Relaxed structures from a DFT study of these cases:
- the Ag-H pair (Ag on Cu's site and interstitial H) in Cu (Fm-3m); 108-site supercell
- Ag on Cu's site in Cu (Fm-3m); 108-site supercell
- interstitial H in Cu (Fm-3m); 108-site supercell

They can include metastable forms, forms that only their symmetry keeps from distorting, and reference structures, such as a clean host or a free molecule. Many lattices were held, and may come from another functional. Learned potentials proposed many of the starting structures, and made any amorphous part.

A supercell with Ag in place of Cu and interstitial H (1 Ag, 107 Cu and 1 H atoms), relaxed in r2SCAN:
109
Lattice="0 0 10.7158 10.7158 0 0 0 10.7158 0" pbc="T T T"
Cu 3.557 7.133 -0.001
Cu 1.789 8.924 -0.001
Cu 5.311 8.884 0
Cu 8.978 8.884 -0.001
Ag 7.143 10.713 -0.001
H 8.037 2.656 0.894
Cu 0.028 1.785 1.799
Cu 3.558 1.791 1.796
Cu 1.786 3.579 1.793
Cu 5.332 3.593 1.798
Cu 8.98 3.622 1.836
Cu 0.014 5.366 1.792
Cu 3.562 5.364 1.792
Cu 7.138 5.374 1.793
Cu 1.787 7.14 1.792
Cu 5.346 7.137 1.795
Cu 8.94 7.132 1.796
Cu 0.016 8.917 1.796
Cu 3.558 8.919 1.795
Cu 7.143 8.884 1.834
Cu 1.791 10.709 1.79
Cu 5.303 10.705 1.834
Cu 8.981 10.701 1.837
Cu 7.079 1.783 1.899
Cu 1.79 1.787 3.582
Cu 5.33 1.791 3.602
Cu 8.943 1.785 3.6
Cu 0.015 3.575 3.587
Cu 3.563 3.58 3.58
Cu 7.136 3.594 3.602
Cu 1.788 5.362 3.579
Cu 5.35 5.362 3.578
Cu 8.936 5.366 3.586
Cu 0.007 7.141 3.579
Cu 3.567 7.141 3.578
Cu 7.142 7.134 3.59
Cu 1.787 8.922 3.579
Cu 5.346 8.918 3.587
Cu 8.94 8.917 3.588
Cu 0.017 10.711 3.589
Cu 3.554 10.709 3.591
Cu 7.142 10.699 3.586
Cu 0.01 1.787 5.362
Cu 3.563 1.789 5.362
Cu 7.14 1.783 5.358
Cu 1.788 3.578 5.36
Cu 5.347 3.581 5.362
Cu 8.937 3.579 5.358
Cu 0.007 5.362 5.36
Cu 3.567 5.362 5.359
Cu 7.142 5.365 5.361
Cu 1.787 7.141 5.359
Cu 5.351 7.141 5.359
Cu 8.936 7.14 5.359
Cu 0.007 8.922 5.359
Cu 3.567 8.922 5.36
Cu 7.143 8.924 5.361
Cu 1.787 10.71 5.359
Cu 5.352 10.709 5.363
Cu 8.934 10.709 5.363
Cu 1.79 1.789 7.135
Cu 5.345 1.792 7.127
Cu 8.94 1.791 7.13
Cu 0.009 3.58 7.135
Cu 3.566 3.58 7.138
Cu 7.141 3.59 7.126
Cu 1.787 5.362 7.139
Cu 5.35 5.364 7.137
Cu 8.936 5.364 7.134
Cu 0.006 7.141 7.139
Cu 3.567 7.142 7.139
Cu 7.143 7.133 7.129
Cu 1.788 8.922 7.139
Cu 5.349 8.921 7.133
Cu 8.939 8.919 7.13
Cu 0.019 10.709 7.126
Cu 3.557 10.712 7.129
Cu 7.142 10.711 7.141
Cu 5.311 0 8.883
Cu 0.03 1.791 8.902
Cu 3.555 1.792 8.917
Cu 7.138 1.828 8.866
Cu 1.79 3.581 8.919
Cu 5.339 3.586 8.911
Cu 8.942 3.593 8.904
Cu 0.006 5.362 8.922
Cu 3.565 5.364 8.922
Cu 7.142 5.37 8.917
Cu 1.787 7.141 8.923
Cu 5.348 7.137 8.92
Cu 8.939 7.137 8.918
Cu 0.015 8.918 8.918
Cu 3.561 8.921 8.921
Cu 7.144 8.884 8.883
Cu 1.791 10.709 8.924
Cu 8.978 10.705 8.875
Cu 1.786 1.783 10.712
Cu 5.295 1.828 10.71
Cu 9.043 1.783 10.651
Cu 0.03 3.594 10.708
Cu 3.554 3.59 10.713
Cu 7.096 3.62 10.668
Cu 1.789 5.365 10.714
Cu 5.345 5.37 10.714
Cu 8.937 5.374 10.71
Cu 0.018 7.134 10.714
Cu 7.141 7.146 10.713
Cu 0.014 10.699 10.714
Cu 3.569 10.711 10.714
